Relaxed surfaces of InAlGe4Na2 (Cc)

Miller indices refer to the conventional cell with roughly a = 8.3 Å, b = 8.3 Å, c = 11.2 Å, beta = 111.0°. A slab's termination, or an adsorbate's site, needn't be the most stable one. Unless it was free, the lattice is the bulk crystal's, which may come from another functional.

A (111) slab (6 Al, 24 Ge, 6 In and 12 Na atoms), relaxed in r2SCAN+rVV10 with the first 16 atoms held:
48
Lattice="5.8434 0 0 -2.8497 13.6052 0 0 0 27.8173" pbc="T T F"
Na 0.161 7.484 11.901
Na 4.078 0.407 12.231
Al 2.321 10.977 12.44
Ge -1.624 12.657 12.678
Ge 3.055 8.627 12.952
In 5.041 3.259 13.517
Ge 1.367 4.989 13.718
Ge 0.374 11.59 13.878
Ge 0.317 0.84 14.282
Na 4.299 6.231 14.633
Ge 1.458 7.415 14.555
In -0.676 9.186 14.569
Ge 2.97 3.669 15.221
Ge 1.301 13.352 15.448
Al 2.255 1.355 15.827
Na -1.719 11.965 15.916
Na 0.255 11.633 7.328
Na 3.968 4.114 7.66
Ge 1.3 2.856 7.992
Ge 3.145 12.179 8.296
Al 5.495 0.998 8.401
In -0.532 6.912 9.071
Ge 3.227 1.688 9.315
Ge 1.327 8.786 9.413
Ge 0.327 4.398 9.741
Na -1.518 9.95 10.001
Ge 1.49 11.232 10.037
In -0.775 12.961 10.085
Ge 3.015 7.403 10.668
Ge 4.143 3.437 10.936
Al 2.256 5.089 11.299
Na 1.253 2.116 11.524
Na -0.232 3.014 16.571
Na 1.272 10.386 16.684
Al 2.317 7.315 16.937
Ge -1.633 9 17.145
Ge 3.11 4.938 17.426
In 2.149 13.284 18.146
Ge 1.476 1.274 18.246
Ge 0.391 8.092 18.391
In -0.181 5.508 18.528
Ge 3.346 10.824 18.722
Ge 1.711 3.678 19.102
Al -0.273 11.521 19.695
Ge 3.019 0.312 19.927
Ge 1.412 9.694 20.044
Na 4.796 2.585 20.072
Na 4.012 8.313 20.355

A (111) slab (6 Al, 24 Ge, 6 In and 12 Na atoms), relaxed in r2SCAN+rVV10 with the first 16 atoms held:
48
Lattice="5.8434 0 0 -2.8497 13.6052 0 0 0 27.8173" pbc="T T F"
Na 0.161 7.484 11.901
Na 4.078 0.407 12.231
Al 2.321 10.977 12.44
Ge -1.624 12.657 12.678
Ge 3.055 8.627 12.952
In 5.041 3.259 13.517
Ge 1.367 4.989 13.718
Ge 0.374 11.59 13.878
Ge 0.317 0.84 14.282
Na 4.299 6.231 14.633
Ge 1.458 7.415 14.555
In -0.676 9.186 14.569
Ge 2.97 3.669 15.221
Ge 1.301 13.352 15.448
Al 2.255 1.355 15.827
Na -1.719 11.965 15.916
Na 0.253 11.707 7.323
Na 3.951 4.119 7.666
Ge 1.294 2.838 7.987
Ge 3.136 12.169 8.298
Al 5.488 0.985 8.399
In -0.526 6.889 9.051
Ge 3.221 1.678 9.309
Ge 1.345 8.773 9.378
Ge 0.33 4.376 9.741
Na -1.515 9.941 9.972
Ge 1.478 11.213 10.038
In -0.787 12.956 10.089
Ge 3.017 7.402 10.676
Ge 4.143 3.427 10.93
Al 2.259 5.082 11.302
Na 1.258 2.111 11.535
Na -0.291 2.946 16.604
Na 1.269 10.386 16.692
Al 2.309 7.312 16.936
Ge -1.645 9.001 17.149
Ge 3.109 4.937 17.42
Ge 1.485 1.256 18.243
In 2.15 13.26 18.154
Ge 0.377 8.086 18.391
In -0.173 5.491 18.532
Ge 3.335 10.806 18.747
Ge 1.73 3.657 19.103
Al -0.284 11.496 19.722
Ge 3.026 0.285 19.929
Na 4.856 2.518 20.119
Ge 1.399 9.666 20.064
Na 3.996 8.282 20.357

A (111) slab (12 Al, 48 Ge, 12 In and 24 Na atoms), relaxed in r2SCAN+rVV10 with the first 34 atoms held:
96
Lattice="11.6868 0 0 -2.8497 13.6052 0 0 0 28.2931" pbc="T T F"
Na 0.161 7.484 11.901
Na 6.004 7.484 11.901
Na 4.078 0.407 12.231
Na 9.921 0.407 12.231
Al 2.321 10.977 12.44
Al 8.164 10.977 12.44
Ge -1.624 12.657 12.678
Ge 4.219 12.657 12.678
Ge 3.055 8.627 12.952
Ge 8.899 8.627 12.952
In 5.041 3.259 13.517
In 10.884 3.259 13.517
Ge 1.367 4.989 13.718
Ge 7.211 4.989 13.718
Ge 0.374 11.59 13.878
Ge 6.217 11.59 13.878
Ge 0.317 0.84 14.282
Ge 6.16 0.84 14.282
Na 4.299 6.231 14.633
Na 10.143 6.231 14.633
Ge 1.458 7.415 14.555
Ge 7.302 7.415 14.555
In -0.676 9.186 14.569
In 5.167 9.186 14.569
Ge 2.97 3.669 15.221
Ge 8.813 3.669 15.221
Ge 1.301 13.352 15.448
Ge 7.144 13.352 15.448
Al 2.255 1.355 15.827
Al 8.098 1.355 15.827
Na -1.719 11.965 15.916
Na 4.124 11.965 15.916
Na 0.153 3.746 16.392
Na 5.997 3.746 16.392
Na 0.223 11.369 7.334
Na 9.89 4.011 7.633
Na 3.951 4.1 7.675
Ge 7.182 2.832 8.037
Ge 1.277 2.801 8.095
Ge 9.001 12.097 8.27
Ge 3.037 12.236 8.304
Al 11.339 0.903 8.441
Al 5.486 1.033 8.434
Na 4.361 9.8 8.942
In 5.371 6.833 9.045
In -0.505 6.931 9.033
Ge 9.083 1.623 9.356
Ge 3.232 1.701 9.369
Ge 7.218 8.744 9.483
Ge 1.325 8.825 9.47
Ge 0.319 4.417 9.777
Ge 6.193 4.362 9.773
Ge 7.348 11.185 9.983
In 5.076 12.801 10.009
Na -1.489 9.957 10.121
Ge 1.49 11.275 10.07
In -0.8 12.957 10.068
Ge 8.901 7.368 10.703
Ge 3.079 7.454 10.665
Ge 9.984 3.418 10.945
Ge 4.143 3.469 10.957
Al 2.272 5.137 11.298
Al 8.108 5.06 11.319
Na 7.072 2.029 11.491
Na 1.246 2.12 11.533
Na 1.287 10.375 16.645
Na 7.134 10.405 16.658
Al 2.297 7.331 16.956
Al 8.142 7.325 16.952
Ge -1.66 9.036 17.157
Ge 4.191 9.041 17.169
Ge 8.929 4.947 17.458
Ge 3.132 4.973 17.451
In 2.064 13.27 18.028
In 7.995 13.309 18.138
Ge 7.187 1.329 18.192
Ge 1.434 1.355 18.256
Ge 0.375 8.165 18.414
Ge 6.232 8.169 18.414
In -0.286 5.626 18.7
In 5.665 5.619 18.729
Ge 9.151 10.849 18.746
Ge 3.272 10.848 18.77
Ge 1.624 3.774 19.113
Ge 7.515 3.687 19.163
Na 4.467 2.738 19.443
Al -0.301 11.504 19.711
Al 5.569 11.474 19.669
Ge 8.78 0.294 19.839
Na 10.479 2.638 19.805
Ge 3.018 0.287 19.912
Ge 7.258 9.693 20.121
Ge 1.377 9.686 20.16
Na 3.927 8.266 20.327
Na 9.912 8.446 20.473
Na 3.109 13.282 20.924

A (111) slab (12 Al, 48 Ge, 12 In and 24 Na atoms), relaxed in r2SCAN+rVV10 with the first 34 atoms held:
96
Lattice="11.6868 0 0 -2.8497 13.6052 0 0 0 28.2931" pbc="T T F"
Na 0.161 7.484 11.901
Na 6.004 7.484 11.901
Na 4.078 0.407 12.231
Na 9.921 0.407 12.231
Al 2.321 10.977 12.44
Al 8.164 10.977 12.44
Ge -1.624 12.657 12.678
Ge 4.219 12.657 12.678
Ge 3.055 8.627 12.952
Ge 8.899 8.627 12.952
In 5.041 3.259 13.517
In 10.884 3.259 13.517
Ge 1.367 4.989 13.718
Ge 7.211 4.989 13.718
Ge 0.374 11.59 13.878
Ge 6.217 11.59 13.878
Ge 0.317 0.84 14.282
Ge 6.16 0.84 14.282
Na 4.299 6.231 14.633
Na 10.143 6.231 14.633
Ge 1.458 7.415 14.555
Ge 7.302 7.415 14.555
In -0.676 9.186 14.569
In 5.167 9.186 14.569
Ge 2.97 3.669 15.221
Ge 8.813 3.669 15.221
Ge 1.301 13.352 15.448
Ge 7.144 13.352 15.448
Al 2.255 1.355 15.827
Al 8.098 1.355 15.827
Na -1.719 11.965 15.916
Na 4.124 11.965 15.916
Na 0.153 3.746 16.392
Na 5.997 3.746 16.392
Na 0.211 11.46 7.327
Na 9.874 3.997 7.626
Na 3.95 4.087 7.661
Ge 7.169 2.808 8.041
Ge 1.274 2.8 8.054
Ge 8.983 12.099 8.274
Ge 3.026 12.219 8.319
Al 11.333 0.903 8.422
Al 5.466 1.015 8.43
Na 4.382 9.79 8.916
In 5.374 6.811 9.036
In -0.502 6.895 9.04
Ge 9.077 1.61 9.35
Ge 3.213 1.686 9.35
Ge 1.338 8.804 9.429
Ge 7.221 8.726 9.456
Ge 6.187 4.339 9.775
Ge 0.318 4.381 9.766
Ge 7.337 11.168 9.994
In 5.072 12.789 10.007
Na -1.503 9.944 10.076
Ge 1.464 11.245 10.078
In -0.819 12.95 10.072
Ge 3.071 7.45 10.672
Ge 8.893 7.361 10.706
Ge 9.979 3.402 10.938
Ge 4.133 3.446 10.951
Al 8.105 5.047 11.318
Al 2.266 5.122 11.296
Na 7.069 2.014 11.49
Na 1.248 2.107 11.537
Na 1.285 10.38 16.653
Na 7.129 10.407 16.66
Al 2.292 7.326 16.942
Al 8.122 7.324 16.957
Ge -1.672 9.025 17.151
Ge 4.184 9.047 17.174
Ge 3.162 4.98 17.45
Ge 8.934 4.95 17.452
In 2.064 13.258 18.037
In 8.002 13.311 18.139
Ge 7.191 1.32 18.189
Ge 1.442 1.367 18.255
Ge 0.368 8.166 18.409
Ge 6.215 8.183 18.434
In -0.29 5.624 18.71
Ge 9.158 10.847 18.735
In 5.743 5.61 18.756
Ge 3.279 10.837 18.797
Ge 1.648 3.786 19.12
Ge 7.572 3.659 19.189
Na 4.491 2.747 19.439
Al -0.317 11.541 19.704
Al 5.569 11.473 19.691
Ge 8.791 0.291 19.835
Ge 3.027 0.31 19.921
Na 10.53 2.611 19.852
Na 3.612 7.902 20.06
Ge 1.352 9.72 20.145
Ge 7.276 9.708 20.112
Na -1.755 8.468 20.489
Na 3.129 13.309 20.926

A (001) slab (2 Al, 8 Ge, 2 In and 4 Na atoms), relaxed in r2SCAN+rVV10 with the first 6 atoms held:
16
Lattice="5.8434 0 0 -0.0075 5.8434 0 0 0 24.4919" pbc="T T F"
Ge 4.391 3.222 11.046
Ge 2.788 1.222 11.098
Na 1.574 4.072 11.854
Na 5.72 1.13 12.638
Ge 4.469 4.149 13.404
Ge 2.879 0.313 13.499
Na 3.618 2.458 7.86
Ge 5.475 0.112 8.013
Ge 1.368 4.511 8.71
In 0.635 2.07 9.601
Al 3.644 5.203 9.623
Al 3.646 2.295 14.902
In 0.777 4.973 14.912
Ge 0.066 1.57 15.817
Ge 1.806 3.027 16.497
Na 3.584 5.439 16.677

A (110) slab (4 Al, 16 Ge, 4 In and 8 Na atoms), relaxed in r2SCAN+rVV10 with the first 13 atoms held:
32
Lattice="5.8434 0 0 -2.8571 10.8407 0 0 0 25.4464" pbc="T T F"
Na 0.153 2.975 10.602
Ge 0.366 7.531 10.7
Al 2.255 0.565 11.079
Ge 3.048 4.451 11.085
Ge 1.293 9.785 11.399
In -0.684 5.629 12.326
Na -1.727 8.717 12.4
Ge 1.451 4.012 13.046
Ge 1.36 1.457 13.289
Na 4.292 2.966 13.608
Na 1.213 7.512 13.834
In 2.176 10.64 13.823
Ge -1.639 6.463 14.802
Na 3.995 4.737 7.46
Ge 0.911 5.57 7.754
Ge 1.331 3.24 7.86
Na 1.115 8.752 7.949
In 5.279 1.328 8.251
Ge -1.573 8.008 9.1
Ge 3.044 2.418 9.557
Al 2.386 6.392 9.666
Ge -2.577 10.182 9.877
Ge 2.891 0.894 15.174
Al 2.302 4.807 15.242
Ge 3.234 8.726 15.563
Al -0.374 9.535 16.286
Ge 0.365 6.127 16.396
Ge 3.091 2.858 16.761
Na 5.247 0.403 17.174
In 0.215 3.529 17.152
Ge 1.443 8.199 17.384
Na 3.554 6.163 17.87

A (110) slab (4 Al, 16 Ge, 4 In and 8 Na atoms), relaxed in r2SCAN+rVV10 with the first 13 atoms held:
32
Lattice="5.8434 0 0 -2.8571 10.8407 0 0 0 25.4464" pbc="T T F"
Na 0.153 2.975 10.602
Ge 0.366 7.531 10.7
Al 2.255 0.565 11.079
Ge 3.048 4.451 11.085
Ge 1.293 9.785 11.399
In -0.684 5.629 12.326
Na -1.727 8.717 12.4
Ge 1.451 4.012 13.046
Ge 1.36 1.457 13.289
Na 4.292 2.966 13.608
Na 1.213 7.512 13.834
In 2.176 10.64 13.823
Ge -1.639 6.463 14.802
Na 4.022 4.73 7.437
Ge 0.953 5.567 7.642
Ge 1.332 3.244 7.853
Na 1.087 8.754 7.963
In 5.269 1.328 8.222
Ge -1.619 7.982 9.189
Ge 3.046 2.42 9.558
Al 2.332 6.338 9.637
Ge -2.579 10.195 9.878
Ge 2.884 0.902 15.185
Al 2.309 4.807 15.239
Ge 3.242 8.721 15.548
Al -0.377 9.534 16.275
Ge 0.353 6.103 16.396
Ge 3.107 2.868 16.782
In 0.181 3.436 16.973
Na 5.216 0.361 17.208
Ge 1.444 8.181 17.351
Na 3.546 6.117 17.871

A (11-1) slab (8 Al, 32 Ge, 8 In and 16 Na atoms), relaxed in r2SCAN+rVV10 with the first 22 atoms held:
64
Lattice="11.2445 0 0 2.9773 11.3012 0 0 0 26.0585" pbc="T T F"
Na 11.887 4.712 11.492
Na 13.375 10.363 11.492
In 1.951 0.331 11.713
In 3.439 5.982 11.713
Ge 4.063 1.916 12.335
Ge 5.552 7.567 12.335
Ge 6.483 1.198 12.579
Ge 7.972 6.849 12.579
Na 5.758 4.383 12.931
Na 7.247 10.034 12.931
In 9.03 4.387 13.029
In 10.518 10.037 13.029
Na 10.859 1.943 13.343
Na 12.348 7.594 13.343
Ge 2.448 5.086 14.142
Ge 3.936 10.737 14.142
Ge 7.51 2.58 14.484
Ge 8.999 8.23 14.484
Al 3.468 2.813 14.588
Al 4.957 8.463 14.588
Ge 11.204 4.802 14.715
Ge 12.693 10.452 14.715
Na 8.818 2.452 7.641
Na 10.487 8.209 7.724
Ge 10.601 0.003 8.131
Na 2.528 0.155 8.197
Ge 12.021 5.52 8.601
Ge 5.823 2.707 8.689
In 8.666 11.278 8.723
Ge 7.329 8.932 8.808
Al 3.312 9.14 9.075
Al 1.956 3.408 9.215
Ge 11.321 10.807 9.168
Ge 9.765 5.347 9.436
Na 6.318 5.766 9.451
Ge 11.556 1.631 9.922
Ge 13.063 7.353 9.981
Al 7.497 1.666 10.374
Ge 4.125 3.528 10.423
Al 8.871 7.611 10.372
Ge 5.438 9.224 10.445
Ge 9.542 3.111 10.548
Ge 11.072 8.78 10.661
Na 7.887 5.451 15.52
Ge 3.124 7.018 15.615
Ge 1.818 1.222 15.698
Na 9.533 11.173 15.685
Al 9.115 1.362 15.946
Ge 5.556 3.199 15.97
Al 10.6 6.988 15.971
Ge 7.066 8.838 16.055
Ge 11.214 2.785 16.263
Ge 12.589 8.532 16.46
In 5.043 5.752 16.877
In 3.845 0.174 17.099
Na 1.501 5.115 17.443
Na 2.878 10.838 17.528
Ge 7.202 7.116 17.874
Ge 5.719 1.836 18.093
Ge 9.387 6.074 18.075
Ge 8.132 0.978 18.315
In 9.51 3.319 18.26
Na 10.552 9.157 18.597
Na 6.743 4.337 19.251

A (11-2) slab (6 Al, 24 Ge, 6 In and 12 Na atoms), relaxed in r2SCAN+rVV10 with the first 16 atoms held:
48
Lattice="5.8434 0 0 -2.8721 13.6834 0 0 0 27.6716" pbc="T T F"
Al -0.617 12.332 11.875
Ge 3.288 10.721 12.113
Na 1.206 8.626 12.18
Ge 1.36 0.976 12.394
In -0.691 6.316 12.876
Ge 3.041 4.626 13.143
Ge 1.278 11.678 13.392
Ge -1.647 8.829 13.592
Ge 2.963 2.226 13.956
In 5.033 0.476 14.062
Na 0.146 3.392 14.085
Ge 1.443 5.993 14.616
Na -1.742 11.897 14.839
Ge 0.351 9.824 14.853
Al 2.299 8.302 15.206
Na 4.284 5.863 15.796
Na 0.727 5.416 7.261
Ge 3.255 6.852 7.418
Al -0.768 8.552 7.672
Na 2.983 13.442 8.041
Ge -1.315 10.855 8.209
Ge 2.845 0.99 8.429
In 4.826 2.802 8.884
Ge 1.387 8.047 8.853
Ge 4.238 5.351 9.176
Ge 0.184 12.346 9.474
In 2.236 10.571 9.55
Ge 1.432 2.215 10.159
Ge 0.471 6.208 10.377
Na 3.995 8.145 10.482
Al 2.328 4.546 10.712
Na 4.278 0.893 11.208
Al 2.255 2.298 16.382
Na 0.93 12.532 16.439
Ge 0.357 0.643 16.612
Ge 1.403 4.673 16.863
In -0.612 9.978 17.371
Ge 3.048 8.284 17.643
Ge 4.146 1.476 17.88
In 4.769 4.024 18.147
Ge -1.61 12.463 18.14
Ge 2.864 5.893 18.582
Na 0.054 6.946 18.78
Ge 1.42 9.466 19.213
Al 2.004 11.849 19.219
Ge 0.268 13.61 19.593
Na 0.687 1.455 19.692
Na -1.522 9.863 20.296

A (11-3) slab (8 Al, 32 Ge, 8 In and 16 Na atoms), relaxed in r2SCAN+rVV10 with the first 24 atoms held:
64
Lattice="5.8434 0 0 -2.8796 18.0147 0 0 0 28.0426" pbc="T T F"
Na 1.116 8.12 11.771
Ge 0.054 0.656 11.93
Ge 1.337 14.948 12.109
Al 2.233 12.566 12.183
Ge 3.209 6.116 12.298
Ge 0.294 11.064 12.812
Ge 4.3 2.345 13.018
Al -0.688 4.728 13.017
Na 0.123 17.708 13.148
Ge 2.94 16.547 13.313
Na 4.055 9.05 13.397
Ge -1.715 12.308 13.815
In -0.832 14.878 13.849
Na 1.298 2.512 14.193
In 2.158 6.985 14.644
Ge 1.203 9.597 14.715
Na 1.108 12.879 15.163
Ge 0.047 5.414 15.322
Ge 4.209 1.692 15.501
Al 2.225 17.324 15.575
Ge 3.201 10.874 15.69
Ge 0.287 15.822 16.204
Ge 4.293 7.104 16.41
Al -0.695 9.486 16.409
Na 4.182 10.309 7.439
In -0.745 15.619 7.938
Na 0.314 3.021 8.505
Ge 1.576 0.158 8.626
Ge 1.267 10.221 8.559
Ge 3.324 1.788 8.726
Al 1.969 7.892 9.001
Ge 3.263 13.999 9.052
Na 3.314 4.834 9.186
Ge 0.241 6.039 9.289
Na 0.207 12.926 9.525
Al 5.038 0.086 9.585
Ge 1.465 15.636 9.629
Ge 2.932 11.66 9.893
Ge 4.162 7.501 10.321
In -0.743 10.074 10.463
Na -1.42 15.97 10.928
In 2.211 2.314 11.206
Ge 1.187 4.89 11.357
Na 2.886 4.498 16.609
Na -2.081 13.99 16.563
Ge -0.07 3.296 16.72
In 2.069 1.51 17.24
Ge -1.764 16.987 17.202
Na 2.084 8.579 17.531
Ge 1.203 14.369 18.149
In 2.238 11.785 18.219
Ge -0.004 10.226 18.717
Ge 4.433 6.388 18.843
Al 4.881 3.843 19.033
Ge 3.125 15.806 19.236
Al -0.981 13.945 19.425
Na 0.336 16.983 19.391
In 1.834 6.224 19.629
Ge 1.429 3.579 19.681
Ge 3.236 2.047 19.763
Na 0.214 0.794 19.989
Ge -1.564 11.643 20.03
Ge -0.024 8.059 20.105
Na 2.822 9.266 20.881
